Relaxed point defects in KLiBeS2 (I-4m2)

Each is one defect in a periodic cell, named by the atoms that it adds and removes. Nearby atoms may have rearranged, and its site needn't be the most stable one. Unless it was free, the lattice is the bulk crystal's, which may come from another functional.

One S vacancy (Be12K12Li12S23, charge -2), loosely relaxed in r2SCAN:
59
Lattice="7.4889 -7.4889 0 9.3611 1.8722 -6.4901 9.3611 1.8722 6.4901" pbc="T T T"
K 13.108 -1.863 -6.463
K 16.85 -5.614 -6.337
S 14.959 -3.727 -4.472
S 11.239 -0.002 -4.45
Li 13.035 -3.74 -3.29
Be 15.022 -1.98 -3.278
Be 18.704 -1.993 -3.282
Be 7.503 -1.757 -3.284
Be 11.175 -1.768 -3.284
Li 13.174 -0.002 -3.281
Li 9.309 -3.67 -3.218
Li 16.897 -0.073 -3.226
Be 14.79 -5.598 -3.004
Be 11.415 1.854 -2.971
Li 16.859 -4.287 -2.859
Li 9.342 0.54 -2.861
S 16.867 -2.001 -2.051
S 9.226 -5.595 -2.04
S 12.784 -5.603 -2.033
S 13.109 -1.874 -2.028
S 20.623 -1.899 -2.022
S 5.592 -1.848 -2.028
S 9.339 -1.742 -2.047
S 13.442 1.856 -2.016
S 16.989 1.851 -2.045
K 14.945 -3.823 -0.093
K 18.772 -3.809 -0.072
K 7.458 0.085 -0.08
K 11.288 0.058 -0.087
K 7.484 -3.742 0.036
K 11.195 -3.699 -0.012
K 15.023 -0.054 -0.014
K 18.73 0.006 0.034
K 22.517 -3.743 0.065
K 3.7 0.006 0.069
S 9.372 -5.609 2.02
S 13.158 -5.596 1.972
S 5.697 -1.888 1.966
S 9.381 -1.882 1.977
S 13.106 -1.876 1.994
S 16.834 -1.879 1.976
S 20.506 -1.845 1.974
S 13.047 1.849 1.974
S 16.827 1.845 2
S 9.367 1.865 1.963
Li 11.281 -5.658 3.22
Li 15.012 -5.622 3.236
Be 13.116 -3.754 3.226
Be 16.827 -3.723 3.207
Be 20.469 -3.714 3.226
Li 11.232 -1.901 3.235
Li 14.982 -1.85 3.232
Be 5.74 -0.036 3.221
Be 9.391 -0.024 3.205
Be 13.092 0.006 3.228
Li 11.202 1.875 3.246
Li 14.928 1.906 3.21
S 14.955 -3.742 4.457
S 11.26 -0.008 4.458

One S vacancy (Be12K12Li12S23, charge -1, atomic moments summing to 0.5 μB), relaxed in r2SCAN:
59
Lattice="7.4889 -7.4889 0 9.3611 1.8722 -6.4901 9.3611 1.8722 6.4901" pbc="T T T"
K 13.107 -1.869 -6.473
K 16.852 -5.615 -6.404
S 14.969 -3.771 -4.44
S 11.24 0.029 -4.434
Li 13.041 -3.725 -3.273
Be 15.021 -1.968 -3.251
Be 18.708 -1.976 -3.259
Be 7.5 -1.77 -3.257
Be 11.183 -1.781 -3.259
Li 13.169 -0.019 -3.27
Li 9.322 -3.669 -3.204
Li 16.887 -0.075 -3.207
Be 14.775 -5.607 -3.15
Be 11.433 1.861 -3.137
Li 16.857 -4.186 -2.974
Li 9.352 0.44 -2.975
S 9.272 -5.593 -2.03
S 12.88 -5.602 -2.038
S 16.867 -1.994 -2.016
S 13.108 -1.873 -2.013
S 20.614 -1.897 -2.016
S 5.601 -1.849 -2.019
S 9.345 -1.748 -2.015
S 16.94 1.85 -2.032
S 13.332 1.856 -2.032
K 14.948 -3.803 -0.068
K 18.761 -3.796 -0.055
K 7.46 0.051 -0.057
K 11.274 0.053 -0.064
K 7.489 -3.752 0.035
K 11.202 -3.718 -0.005
K 22.497 -3.745 0.027
K 3.716 0.003 0.031
K 15.012 -0.028 -0.008
K 18.726 0.014 0.032
S 9.373 -5.652 2.047
S 13.15 -5.612 1.975
S 5.682 -1.906 1.993
S 9.371 -1.898 2.002
S 13.107 -1.875 2.003
S 16.841 -1.854 1.999
S 20.526 -1.835 1.995
S 9.364 1.867 1.965
S 13.059 1.863 1.975
S 16.835 1.902 2.043
Li 11.29 -5.637 3.224
Li 15.007 -5.622 3.241
Be 13.122 -3.751 3.236
Be 16.837 -3.721 3.217
Be 20.498 -3.717 3.233
Li 11.232 -1.899 3.244
Li 14.982 -1.849 3.243
Be 5.712 -0.034 3.232
Be 9.377 -0.023 3.217
Be 13.088 0.003 3.235
Li 11.205 1.876 3.246
Li 14.92 1.889 3.22
S 14.97 -3.741 4.464
S 11.245 -0.006 4.463
